Relaxed structures: Ia-3 Lu2O3(110) on R3m GeTe(11-20)

2 cells of Lu2O3(110) on 6 of GeTe(11-20), with [001] along [0001]; the film is strained by +5.0% and −0.1% in the plane and −2.1% along its normal. The learned potential PET-MAD placed the film on the substrate, for up to three pairs of terminations. DFT then relaxed up to 6 Å on each side of the interface, with the rest of the substrate held and the rest of the film rigid, and the same atoms of each slab alone.

The interface (66 Ge, 80 Lu, 120 O and 66 Te atoms), relaxed in r2SCAN+rVV10:
332
Lattice="8.92 6.0019 0 -8.077 12.0039 0 0 0 53.76" pbc="T T F"
Te -0.215 2.761 6.96
Te 4.105 2.761 6.96
Te -4.253 8.763 6.96
Te 0.066 8.763 6.96
Te 4.386 8.762 6.96
Te 0.347 14.765 6.96
Ge -0.019 6.07 7.229
Ge 4.301 6.07 7.229
Ge 8.62 6.07 7.229
Ge -4.057 12.072 7.229
Ge 0.262 12.072 7.229
Ge 4.582 12.072 7.229
Ge 2.08 2.937 8.84
Ge -1.959 8.939 8.84
Ge 2.361 8.939 8.84
Ge 6.68 8.939 8.84
Ge -1.678 14.941 8.84
Ge 2.642 14.941 8.84
Te -2.236 5.783 9.033
Te 2.084 5.783 9.033
Te 6.403 5.783 9.033
Te -6.274 11.785 9.033
Te -1.955 11.785 9.033
Te 2.365 11.785 9.033
Te -0.178 2.795 11.226
Te 4.142 2.795 11.226
Te -4.216 8.797 11.226
Te 0.103 8.797 11.226
Te 4.423 8.797 11.226
Te 0.384 14.798 11.226
Ge 0.194 6.08 11.305
Ge 4.514 6.08 11.305
Ge 8.833 6.08 11.305
Ge -3.844 12.082 11.305
Ge 0.475 12.082 11.305
Ge 4.795 12.082 11.305
Ge 2.281 2.988 13.29
Te -2.186 5.795 13.29
Te 2.133 5.795 13.29
Te 6.453 5.795 13.29
Ge -1.757 8.99 13.29
Ge 2.562 8.99 13.29
Ge 6.882 8.99 13.29
Te -6.225 11.797 13.29
Te -1.905 11.797 13.29
Te 2.414 11.797 13.29
Ge -1.476 14.992 13.29
Ge 2.843 14.992 13.29
Te -0.167 2.794 15.378
Te 4.152 2.794 15.378
Ge 0.262 5.989 15.378
Ge 4.582 5.989 15.378
Ge 8.901 5.989 15.378
Te -4.206 8.796 15.378
Te 0.114 8.796 15.378
Te 4.433 8.796 15.378
Ge -3.776 11.991 15.378
Ge 0.543 11.991 15.378
Ge 4.863 11.991 15.378
Te 0.395 14.798 15.378
Ge 2.281 2.988 17.466
Te -2.186 5.795 17.466
Te 2.133 5.795 17.466
Te 6.453 5.795 17.466
Ge -1.757 8.99 17.466
Ge 2.562 8.99 17.466
Ge 6.882 8.99 17.466
Te -6.225 11.797 17.466
Te -1.905 11.797 17.466
Te 2.414 11.797 17.466
Ge -1.476 14.992 17.466
Ge 2.843 14.992 17.466
Te -0.167 2.794 19.555
Te 4.152 2.794 19.555
Ge 0.262 5.989 19.555
Ge 4.582 5.989 19.555
Ge 8.901 5.989 19.555
Te -4.206 8.796 19.555
Te 0.114 8.796 19.555
Te 4.433 8.796 19.555
Ge -3.776 11.991 19.555
Ge 0.543 11.991 19.555
Ge 4.863 11.991 19.555
Te 0.395 14.798 19.555
Ge 2.281 2.988 21.643
Te -2.186 5.795 21.643
Te 2.133 5.795 21.643
Te 6.453 5.795 21.643
Ge -1.757 8.99 21.643
Ge 2.562 8.99 21.643
Ge 6.882 8.99 21.643
Te -6.225 11.797 21.643
Te -1.905 11.797 21.643
Te 2.414 11.797 21.643
Ge -1.476 14.992 21.643
Ge 2.843 14.992 21.643
Ge 8.732 5.988 23.534
Ge 0.503 11.966 23.645
Ge -3.859 12.056 23.58
Te -0.173 2.775 23.684
Te -4.179 8.798 23.688
Te -3.902 14.791 23.657
Te 0.373 14.789 23.681
Ge -4.038 6.041 23.775
Ge 0.253 5.972 23.816
Te 0.126 8.783 23.816
Te 4.335 8.798 23.834
Ge 4.289 6.017 23.928
Ge 6.826 9.003 25.745
Te 2.129 5.815 25.819
Ge 2.41 9.021 25.843
Te -1.963 11.72 25.81
Te 2.291 11.83 25.812
Ge -1.538 14.959 25.8
Ge 2.658 15.002 25.822
Ge 2.222 3.021 25.88
Te -2.106 5.785 25.864
Te -6.317 11.846 25.883
Ge -1.897 8.759 25.995
Te 6.407 5.794 26.15
Ge -4.07 11.518 27.571
Ge 0.231 12.086 27.575
Te -0.132 2.88 27.675
Te -4.36 8.786 27.707
Te 0.408 14.822 27.678
Ge 8.678 6.17 27.817
Te -3.99 14.645 27.918
Te 4.508 9.157 28.04
Ge 4.348 5.313 28.274
Te -0.338 8.897 28.309
Ge -3.241 5.556 28.639
Ge 1.578 7.113 29.189
O 5.198 5.353 30.007
O -2.083 5.141 30.098
Lu 2.19 1.706 30.318
Lu 2.53 10.689 30.25
O 2.604 12.791 30.413
O -1.579 14.023 30.36
Lu 0.044 4.159 30.514
Lu 4.446 7.33 30.525
O -3.399 8.286 30.55
O 2.444 8.344 30.508
Lu -4.11 10.27 30.545
O 2.122 3.948 30.582
O 0.495 6.366 30.575
Lu 0.438 13.215 30.582
O -5.784 11.609 30.665
Lu -1.106 16.057 30.675
O 0.216 2.019 30.809
Lu -1.615 7.299 30.759
O 0.624 10.987 30.85
O 0.841 15.234 30.911
Lu -4.854 7.289 31.845
O 5.78 8.243 31.807
O -2.744 11.231 31.821
O 3.836 10.866 31.898
Lu 3.638 4.248 31.972
O -4.633 14.014 31.982
O 7.965 5.51 32.104
Lu -7.023 10.539 32.124
Lu -2.969 4.438 32.196
O 3.559 6.45 32.243
O -0.478 8.465 32.177
Lu -2.513 13.433 32.156
Lu 1.464 7.476 32.264
O -5.054 9.45 32.289
Lu -1.049 1.626 32.434
O -2.321 15.702 32.435
O -0.862 3.96 32.451
O -2.7 6.569 32.507
Lu -0.656 10.648 32.463
O -0.449 12.875 32.563
O 2.59 3.943 33.8
O 0.406 6.402 33.813
Lu 4.624 7.657 33.784
Lu -3.918 10.664 33.768
O 3.023 12.899 33.772
O 0.821 15.443 33.839
O 2.503 8.496 33.897
O -6.007 11.535 33.945
Lu -1.45 7.645 34.007
Lu 3.002 10.675 33.964
Lu -5.476 13.64 33.986
Lu -0.996 16.648 33.964
O 0.409 1.983 34.063
O 5.115 9.767 34.125
O 0.848 10.94 34.097
Lu 0.423 4.242 34.21
O 6.595 6.838 34.166
O -1.921 9.808 34.175
O -3.406 12.752 34.159
Lu 0.857 13.28 34.214
O 5.648 3.799 35.426
O -2.851 6.8 35.426
O 3.834 6.624 35.508
Lu 1.636 7.249 35.513
O -4.664 9.625 35.508
Lu -6.863 10.25 35.513
O -1.153 3.705 35.655
Lu 3.522 4.453 35.749
Lu -4.976 7.454 35.749
O -0.732 12.708 35.655
Lu -0.939 1.452 35.75
O -0.301 8.198 35.846
Lu -0.517 10.455 35.75
O 0.12 17.201 35.846
O 3.21 2.284 35.991
Lu -3.089 4.659 35.985
O 3.631 11.287 35.991
Lu -2.667 13.662 35.985
O 1.396 5.11 36.072
O 1.818 14.113 36.072
O 0.449 2.086 37.333
Lu 6.626 4.65 37.293
Lu -1.873 7.651 37.293
O 2.362 8.149 37.35
O 0.871 11.088 37.333
O -6.137 11.15 37.35
O 6.63 6.956 37.449
O -1.868 9.957 37.449
Lu -0.013 4.256 37.522
Lu 4.453 7.262 37.524
Lu -4.046 10.263 37.524
Lu 0.409 13.259 37.522
O 4.989 9.39 37.595
O -3.51 12.391 37.595
O 4.484 4.984 37.696
O -1.853 5.506 37.712
O -4.014 7.985 37.696
O -1.431 14.509 37.712
Lu 2.858 10.261 37.75
Lu -5.641 13.262 37.75
O 1.308 5.234 38.973
O 1.73 14.237 38.973
Lu -0.793 1.252 39.056
O -0.623 7.976 39.051
Lu -0.372 10.255 39.056
O -0.202 16.979 39.051
O 3.54 2.503 39.199
O 3.962 11.506 39.199
Lu -2.955 4.451 39.294
Lu 1.503 7.454 39.295
Lu -6.996 10.455 39.295
Lu -2.534 13.454 39.294
O -0.954 3.4 39.39
O -0.532 12.403 39.39
Lu 3.381 4.652 39.532
O 3.627 6.932 39.539
Lu -5.118 7.653 39.532
O -4.872 9.933 39.539
O 1.698 9.674 39.618
O -6.8 12.675 39.618
Lu 0.151 4.646 40.838
Lu 0.572 13.649 40.838
O 7.018 6.922 40.893
O 4.857 9.404 40.877
O -1.48 9.923 40.893
O -3.641 12.405 40.877
O -1.983 5.519 40.993
O -1.561 14.522 40.993
O 4.874 4.952 41.142
Lu -1.448 7.645 41.067
O -3.624 7.953 41.142
Lu 3.022 10.651 41.068
Lu -5.477 13.652 41.068
Lu -1.026 16.648 41.067
O 0.647 6.756 41.242
O 1.068 15.759 41.242
O 2.136 3.821 41.257
Lu 4.877 7.257 41.296
Lu -3.621 10.258 41.296
O 2.557 12.824 41.257
O 1.629 9.776 42.508
O -6.87 12.777 42.508
O -0.611 3.619 42.595
Lu -2.81 4.236 42.618
O -0.19 12.622 42.595
Lu -2.389 13.239 42.618
Lu -0.943 1.441 42.828
O 3.31 6.705 42.782
O -5.188 9.706 42.782
Lu -0.521 10.444 42.828
Lu 3.533 4.463 42.853
Lu -4.965 7.464 42.853
O 4.178 11.211 42.926
O -4.32 14.212 42.926
O 7.656 5.275 43.129
Lu 1.367 7.675 43.06
O -0.842 8.276 43.129
Lu -7.131 10.676 43.06
O 5.841 8.093 43.203
O -2.657 11.094 43.203
Lu 2.231 1.677 44.434
O -2.051 5.179 44.435
Lu 2.653 10.68 44.434
O -1.63 14.182 44.435
O 2.182 3.936 44.519
O 4.919 5.086 44.505
O -3.579 8.087 44.505
O 2.604 12.939 44.519
Lu 0.025 4.256 44.662
Lu 0.446 13.259 44.662
O 0.036 1.977 44.752
O 0.522 6.427 44.771
Lu 4.437 7.242 44.799
Lu -4.062 10.243 44.799
O 0.458 10.98 44.752
O 0.943 15.43 44.771
O 2.582 8.494 44.863
O -5.916 11.495 44.863
Lu -1.577 7.325 45.086
Lu -1.156 16.328 45.086
Lu 3.768 4.206 46.127
Lu -4.731 7.207 46.127
O 5.845 8.227 46.089
O 3.929 11.003 46.088
O -2.654 11.228 46.089
O -4.57 14.004 46.088
Lu -2.886 4.508 46.283
Lu 1.507 7.445 46.283
Lu -6.992 10.446 46.283
Lu -2.464 13.51 46.283
Lu -1.118 1.717 46.454
O 8.176 5.59 46.469
O 3.203 6.235 46.497
O -0.322 8.591 46.469
O -5.296 9.236 46.497
Lu -0.697 10.72 46.454
O -0.79 3.824 46.621
O -0.369 12.827 46.621
O -2.793 6.596 46.717
O -2.371 15.599 46.717

The strained slab of Ia-3 Lu2O3(110) alone (80 Lu and 120 O atoms), relaxed in r2SCAN+rVV10:
200
Lattice="8.92 6.0019 0 -8.077 12.0039 0 0 0 30.24" pbc="T T F"
O -2.048 5.051 6.968
O 5.068 5.273 6.971
O -3.43 8.274 6.971
O -1.627 14.054 6.968
Lu 2.057 1.7 7.076
O 2.126 3.834 7.085
Lu 2.478 10.703 7.076
O 2.547 12.837 7.085
O 2.732 8.56 7.181
O -5.766 11.561 7.181
Lu -0.032 4.292 7.275
Lu 4.409 7.236 7.258
Lu -4.09 10.237 7.258
Lu 0.389 13.294 7.275
O 0.076 2.03 7.363
O 0.373 6.334 7.383
Lu -1.67 7.128 7.415
O 0.497 11.033 7.363
O 0.795 15.337 7.382
Lu -1.248 16.131 7.415
Lu 3.646 4.285 8.497
Lu -4.853 7.286 8.497
O 5.753 8.243 8.474
O -2.746 11.244 8.474
O 3.828 10.994 8.635
O -4.67 13.995 8.635
Lu 1.437 7.523 8.727
Lu -7.062 10.524 8.727
Lu -2.96 4.452 8.823
O 7.964 5.522 8.772
O -0.535 8.523 8.772
Lu -2.538 13.455 8.823
O 3.475 6.459 8.929
O -5.023 9.46 8.929
Lu -1.09 1.654 9.104
Lu -0.668 10.657 9.104
O -0.865 3.929 9.195
O -2.75 6.639 9.172
O -0.444 12.932 9.195
O -2.329 15.642 9.172
O 2.597 3.961 10.428
O 0.421 6.464 10.447
Lu 4.583 7.702 10.437
Lu -3.916 10.703 10.437
O 3.019 12.964 10.428
O 0.843 15.467 10.447
Lu -1.416 7.681 10.639
O 2.497 8.552 10.553
O -6.002 11.553 10.553
Lu -0.995 16.684 10.639
O 0.422 1.989 10.711
Lu 3.017 10.689 10.653
O 0.844 10.992 10.711
Lu -5.481 13.69 10.653
O 6.589 6.861 10.824
O 5.103 9.778 10.81
O -1.909 9.862 10.824
O -3.396 12.78 10.81
Lu 0.451 4.305 10.868
Lu 0.872 13.308 10.868
O 5.657 3.841 12.073
O -2.841 6.842 12.073
O 3.844 6.666 12.154
Lu 1.646 7.291 12.16
O -4.654 9.667 12.154
Lu -6.853 10.292 12.16
O -1.143 3.747 12.302
O -0.722 12.75 12.302
Lu -0.929 1.494 12.397
Lu 3.532 4.495 12.395
Lu -4.966 7.496 12.395
Lu -0.507 10.497 12.397
O -0.291 8.24 12.493
O 0.13 17.243 12.493
O 3.22 2.326 12.638
Lu -3.079 4.701 12.631
O 3.641 11.329 12.638
Lu -2.657 13.704 12.631
O 1.406 5.152 12.719
O 1.828 14.155 12.719
Lu 6.635 4.692 13.94
Lu -1.863 7.693 13.94
O 0.459 2.127 13.979
O 2.371 8.191 13.996
O 0.88 11.13 13.979
O -6.127 11.192 13.996
O 6.64 6.998 14.096
O -1.859 9.999 14.096
Lu -0.003 4.298 14.169
Lu 4.463 7.304 14.17
O 4.999 9.432 14.242
Lu -4.036 10.305 14.17
O -3.5 12.433 14.242
Lu 0.419 13.301 14.169
O 4.494 5.026 14.343
O -4.005 8.027 14.343
O -1.843 5.548 14.359
Lu 2.867 10.303 14.397
Lu -5.631 13.304 14.397
O -1.422 14.551 14.359
O 1.318 5.276 15.619
O 1.739 14.279 15.619
Lu -0.784 1.294 15.703
O -0.613 8.018 15.697
Lu -0.362 10.296 15.703
O -0.192 17.021 15.697
O 3.55 2.545 15.845
O 3.971 11.548 15.845
Lu -2.945 4.493 15.941
Lu 1.512 7.496 15.941
Lu -6.986 10.497 15.941
Lu -2.524 13.495 15.941
O -0.944 3.442 16.037
O -0.523 12.445 16.037
Lu 3.39 4.694 16.179
O 3.637 6.974 16.186
Lu -5.108 7.695 16.179
O -4.862 9.975 16.186
O 1.708 9.716 16.265
O -6.79 12.717 16.265
Lu 0.161 4.688 17.485
O 7.028 6.964 17.54
O 4.867 9.445 17.524
O -1.471 9.965 17.54
O -3.631 12.446 17.524
Lu 0.582 13.691 17.485
O -1.973 5.561 17.639
O -1.552 14.564 17.639
Lu -1.438 7.687 17.713
Lu 3.031 10.693 17.714
Lu -5.467 13.694 17.714
Lu -1.016 16.69 17.713
O 4.884 4.994 17.788
O -3.615 7.995 17.788
O 2.145 3.863 17.904
O 0.656 6.798 17.888
Lu 4.887 7.299 17.943
Lu -3.612 10.3 17.943
O 2.567 12.866 17.904
O 1.078 15.801 17.888
O -0.601 3.661 19.242
O 1.638 9.818 19.154
O -0.18 12.664 19.242
O -6.86 12.819 19.154
Lu -2.8 4.278 19.265
Lu -2.379 13.281 19.265
O 3.32 6.747 19.428
O -5.178 9.748 19.428
Lu -0.933 1.483 19.475
Lu 3.543 4.505 19.499
Lu -4.955 7.506 19.499
Lu -0.512 10.486 19.475
O 4.188 11.253 19.573
O -4.31 14.254 19.573
Lu 1.377 7.717 19.707
Lu -7.122 10.718 19.707
O 7.666 5.317 19.776
O -0.832 8.318 19.776
O 5.851 8.135 19.85
O -2.647 11.136 19.85
Lu 2.241 1.719 21.081
O -2.042 5.221 21.082
Lu 2.662 10.722 21.081
O -1.62 14.224 21.082
O 2.192 3.978 21.166
O 4.929 5.128 21.152
O -3.569 8.129 21.152
O 2.614 12.981 21.166
Lu 0.034 4.298 21.309
Lu 0.456 13.301 21.309
O 0.046 2.019 21.398
O 0.532 6.469 21.417
Lu 4.447 7.284 21.446
Lu -4.052 10.285 21.446
O 0.468 11.022 21.398
O 0.953 15.472 21.417
O 2.592 8.536 21.509
O -5.906 11.537 21.509
Lu -1.568 7.367 21.733
Lu -1.146 16.37 21.733
O 5.855 8.269 22.736
O 3.938 11.044 22.735
O -2.644 11.27 22.736
O -4.56 14.045 22.735
Lu 3.778 4.248 22.774
Lu -4.721 7.249 22.774
Lu -2.876 4.549 22.93
Lu 1.517 7.487 22.93
Lu -6.982 10.488 22.93
Lu -2.454 13.552 22.93
Lu -1.108 1.759 23.101
O 8.186 5.631 23.116
O 3.212 6.277 23.144
O -0.313 8.633 23.116
O -5.286 9.278 23.144
Lu -0.687 10.762 23.101
O -0.78 3.865 23.268
O -0.359 12.868 23.268
O -2.783 6.638 23.363
O -2.362 15.641 23.363

The interface (66 Ge, 80 Lu, 120 O and 66 Te atoms), relaxed in r2SCAN+rVV10:
332
Lattice="8.92 6.0019 0 -8.077 12.0039 0 0 0 53.76" pbc="T T F"
Te -0.215 2.761 6.974
Te 4.105 2.761 6.974
Te -4.253 8.763 6.974
Te 0.066 8.763 6.974
Te 4.386 8.762 6.974
Te 0.347 14.765 6.974
Ge -0.019 6.07 7.243
Ge 4.301 6.07 7.243
Ge 8.62 6.07 7.243
Ge -4.057 12.072 7.243
Ge 0.262 12.072 7.243
Ge 4.582 12.072 7.243
Ge 2.08 2.937 8.854
Ge -1.959 8.939 8.854
Ge 2.361 8.939 8.854
Ge 6.68 8.939 8.854
Ge -1.678 14.941 8.854
Ge 2.642 14.941 8.854
Te -2.236 5.783 9.047
Te 2.084 5.783 9.047
Te 6.403 5.783 9.047
Te -6.274 11.785 9.047
Te -1.955 11.785 9.047
Te 2.365 11.785 9.047
Te -0.178 2.795 11.24
Te 4.142 2.795 11.24
Te -4.216 8.797 11.24
Te 0.103 8.797 11.24
Te 4.423 8.797 11.24
Te 0.384 14.798 11.24
Ge 0.194 6.08 11.319
Ge 4.514 6.08 11.319
Ge 8.833 6.08 11.319
Ge -3.844 12.082 11.319
Ge 0.475 12.082 11.319
Ge 4.795 12.082 11.319
Ge 2.281 2.988 13.304
Te -2.186 5.795 13.304
Te 2.133 5.795 13.304
Te 6.453 5.795 13.304
Ge -1.757 8.99 13.304
Ge 2.562 8.99 13.304
Ge 6.882 8.99 13.304
Te -6.225 11.797 13.304
Te -1.905 11.797 13.304
Te 2.414 11.797 13.304
Ge -1.476 14.992 13.304
Ge 2.843 14.992 13.304
Te -0.167 2.794 15.392
Te 4.152 2.794 15.392
Ge 0.262 5.989 15.392
Ge 4.582 5.989 15.392
Ge 8.901 5.989 15.392
Te -4.206 8.796 15.392
Te 0.114 8.796 15.392
Te 4.433 8.796 15.392
Ge -3.776 11.991 15.392
Ge 0.543 11.991 15.392
Ge 4.863 11.991 15.392
Te 0.395 14.798 15.392
Ge 2.281 2.988 17.481
Te -2.186 5.795 17.481
Te 2.133 5.795 17.481
Te 6.453 5.795 17.481
Ge -1.757 8.99 17.481
Ge 2.562 8.99 17.481
Ge 6.882 8.99 17.481
Te -6.225 11.797 17.481
Te -1.905 11.797 17.481
Te 2.414 11.797 17.481
Ge -1.476 14.992 17.481
Ge 2.843 14.992 17.481
Te -0.167 2.794 19.569
Te 4.152 2.794 19.569
Ge 0.262 5.989 19.569
Ge 4.582 5.989 19.569
Ge 8.901 5.989 19.569
Te -4.206 8.796 19.569
Te 0.114 8.796 19.569
Te 4.433 8.796 19.569
Ge -3.776 11.991 19.569
Ge 0.543 11.991 19.569
Ge 4.863 11.991 19.569
Te 0.395 14.798 19.569
Ge 2.281 2.988 21.657
Te -2.186 5.795 21.657
Te 2.133 5.795 21.657
Te 6.453 5.795 21.657
Ge -1.757 8.99 21.657
Ge 2.562 8.99 21.657
Ge 6.882 8.99 21.657
Te -6.225 11.797 21.657
Te -1.905 11.797 21.657
Te 2.414 11.797 21.657
Ge -1.476 14.992 21.657
Ge 2.843 14.992 21.657
Ge 8.723 6.046 23.645
Ge -3.868 12.068 23.613
Te -0.238 2.791 23.733
Ge 0.212 6.006 23.674
Ge 4.612 6.076 23.728
Te -4.155 8.764 23.661
Te 0.171 8.803 23.657
Ge 0.506 11.926 23.679
Te 0.376 14.771 23.721
Te 4.066 2.784 23.803
Te 4.436 8.797 23.783
Ge 4.867 12 23.75
Te 2.077 5.787 25.706
Te 2.337 11.773 25.829
Ge 2.864 14.882 25.776
Ge -1.542 15.018 25.767
Ge -1.771 8.911 25.928
Te -6.244 11.797 25.907
Te -1.908 11.793 25.874
Ge 2.003 2.904 25.984
Te 6.437 5.797 25.981
Ge 6.624 8.916 25.97
Te -2.332 5.767 26.098
Ge 2.443 8.933 26.086
Ge 0.296 6.101 27.648
Te -4.057 8.857 27.622
Ge 0.327 12.08 27.607
Te 0.429 14.772 27.649
Ge 8.619 5.931 27.716
Ge -4.035 11.589 27.678
Te -0.353 2.692 28.011
Te 0.124 8.778 27.966
Te 4.509 8.805 27.967
Te 3.669 2.766 28.145
Ge 4.876 11.559 28.528
Ge 2.402 4.962 29.086
O -2.878 5.589 30.015
O 3.753 5.491 30.215
Lu -0.721 5.083 30.348
O -4.632 8.474 30.418
O -2.379 14.642 30.441
O 1.357 4.258 30.545
O -6.18 11.815 30.54
Lu -0.304 14.144 30.515
Lu 1.534 1.821 30.566
Lu -2.608 7.914 30.628
Lu 1.811 10.854 30.626
Lu 5.902 4.774 30.653
O 2.291 8.807 30.659
O 1.515 13.01 30.741
Lu 4.034 7.632 30.845
Lu -4.488 10.536 30.838
O -2.358 9.945 30.91
O 6.079 6.859 30.956
O -0.552 7.016 30.954
O -0.116 16.161 30.961
O 0.1 1.304 32.029
Lu 3.164 13.631 31.971
O -1.445 4.185 32.075
O 0.469 10.248 32.089
O 2.76 2.404 32.195
Lu 2.826 4.658 32.16
Lu 0.948 8.057 32.194
O 3.215 11.349 32.157
O -1.042 13.135 32.222
Lu 1.382 17.093 32.183
Lu 5.391 11.013 32.304
Lu -3.102 14 32.316
O 4.897 8.908 32.415
O -3.644 11.892 32.423
O 4.927 4.312 32.504
O 2.816 6.796 32.475
O -3.483 7.2 32.451
Lu 6.958 8.001 32.49
O -5.748 9.815 32.474
Lu -1.557 11.029 32.534
Lu 1.271 2.046 33.844
O 1.537 4.323 33.833
O -0.373 7.059 33.773
O 1.977 13.303 33.846
O 0.067 16.071 33.762
Lu 1.703 11.059 33.851
O 5.882 6.805 34.013
O -2.646 9.784 34.014
Lu -0.586 4.869 34.084
Lu 3.878 7.859 34.094
O 1.873 8.883 34.132
Lu -4.639 10.848 34.083
O -6.641 11.909 34.139
Lu -0.145 13.852 34.103
Lu 6.08 4.642 34.328
O -2.718 5.334 34.308
Lu -2.444 7.641 34.313
O -2.274 14.394 34.342
O -0.779 2.635 34.371
O -0.338 11.607 34.415
Lu 0.772 7.654 35.617
Lu 1.193 16.657 35.617
O 2.403 2.377 35.672
O 4.985 8.898 35.656
O 2.824 11.38 35.672
O -3.513 11.899 35.656
Lu 2.37 4.655 35.846
O 2.905 6.781 35.772
Lu 6.821 7.651 35.846
O -5.593 9.782 35.772
Lu -1.678 10.652 35.846
Lu 2.792 13.658 35.846
O 4.547 4.347 35.921
O -3.952 7.348 35.921
O 0.276 5.544 36.02
O 7.285 5.478 36.036
O -1.213 8.479 36.036
O 0.697 14.547 36.02
Lu 4.965 11.045 36.075
Lu -3.533 14.046 36.075
O -0.687 2.499 37.295
O -0.265 11.502 37.295
Lu 3.747 8.052 37.382
O 1.548 8.677 37.376
Lu -4.752 11.053 37.382
O -6.95 11.678 37.376
O -2.384 5.594 37.524
O -1.963 14.597 37.524
Lu 1.439 1.845 37.618
Lu 5.9 4.846 37.619
Lu -2.599 7.847 37.619
Lu 1.86 10.848 37.618
O 5.684 7.103 37.715
O -2.815 10.104 37.715
O 1.751 4.014 37.86
Lu -0.449 4.64 37.853
O 3.986 10.191 37.941
O 2.172 13.017 37.86
O -4.512 13.192 37.941
Lu -0.027 13.643 37.853
O 4.512 4.213 39.201
O -3.987 7.214 39.201
O 3.021 7.152 39.218
Lu 7.255 7.65 39.162
O -5.478 10.153 39.218
Lu -1.243 10.651 39.162
O 7.251 5.344 39.318
O -1.248 8.345 39.318
Lu 0.93 8.039 39.392
Lu 5.395 11.045 39.391
Lu -3.103 14.046 39.391
Lu 1.351 17.042 39.392
O 0.394 5.911 39.464
O 0.815 14.914 39.464
O 0.477 1.314 39.565
O -1.685 3.793 39.581
Lu 2.525 5.04 39.619
O 0.898 10.317 39.565
O -1.263 12.796 39.581
Lu 2.946 14.043 39.619
O 4.074 10.067 40.841
O -4.424 13.068 40.841
Lu 5.755 5.046 40.925
O 6.006 7.325 40.919
Lu -2.744 8.047 40.925
O -2.493 10.326 40.919
O 1.421 3.795 41.068
O 1.842 12.798 41.068
Lu -0.582 4.848 41.163
Lu 3.88 7.847 41.164
Lu -4.619 10.848 41.164
Lu -0.161 13.851 41.163
O -2.583 5.899 41.259
O -2.162 14.902 41.259
Lu 1.581 1.646 41.401
O 1.756 8.369 41.408
Lu 2.002 10.649 41.401
O -6.743 11.37 41.408
O 3.684 5.627 41.487
O -4.814 8.628 41.487
O 0.549 5.916 42.746
Lu 5.212 10.634 42.72
Lu -3.286 13.635 42.72
O 0.97 14.919 42.746
O 6.897 5.373 42.757
O -1.601 8.374 42.757
O -1.545 3.779 42.864
Lu 6.834 7.656 42.928
Lu -1.665 10.657 42.928
O -1.123 12.782 42.864
O 0.092 1.343 43.026
Lu 2.379 4.634 42.952
O 0.513 10.346 43.026
Lu 2.8 13.637 42.952
O 2.807 2.47 43.141
O 3.229 11.473 43.141
Lu 0.523 8.081 43.151
O 4.714 8.511 43.165
O -3.785 11.513 43.165
Lu 0.944 17.084 43.151
O 3.834 5.482 44.419
O -2.869 5.703 44.406
O -4.664 8.483 44.419
O -2.447 14.706 44.406
Lu -0.666 5.053 44.493
Lu -0.244 14.056 44.493
O 2.09 8.644 44.676
O -6.409 11.645 44.676
O 1.265 4.145 44.831
Lu 5.947 4.846 44.788
Lu -2.551 7.847 44.788
O 1.687 13.148 44.831
Lu 1.436 1.933 44.904
Lu 1.858 10.936 44.904
O 6.274 7.029 44.968
O -2.225 10.03 44.968
O -0.422 7.194 45.125
Lu 4.035 7.677 45.135
Lu -4.463 10.678 45.135
O 0 16.197 45.125
Lu 2.99 4.67 46.217
Lu 3.411 13.673 46.217
O 2.947 2.474 46.251
O -1.419 4.124 46.257
O 3.368 11.477 46.251
O -0.998 13.127 46.257
Lu 1.004 8.062 46.365
Lu 5.428 11.073 46.358
Lu -3.07 14.074 46.358
Lu 1.426 17.065 46.365
O 0.013 1.108 46.49
O 0.435 10.111 46.49
Lu 7.043 8.161 46.555
O 5.03 8.904 46.56
Lu -1.456 11.162 46.555
O -3.469 11.905 46.56
O 5.067 4.25 46.663
O 2.582 6.727 46.683
O -3.431 7.251 46.663
O -5.916 9.728 46.683
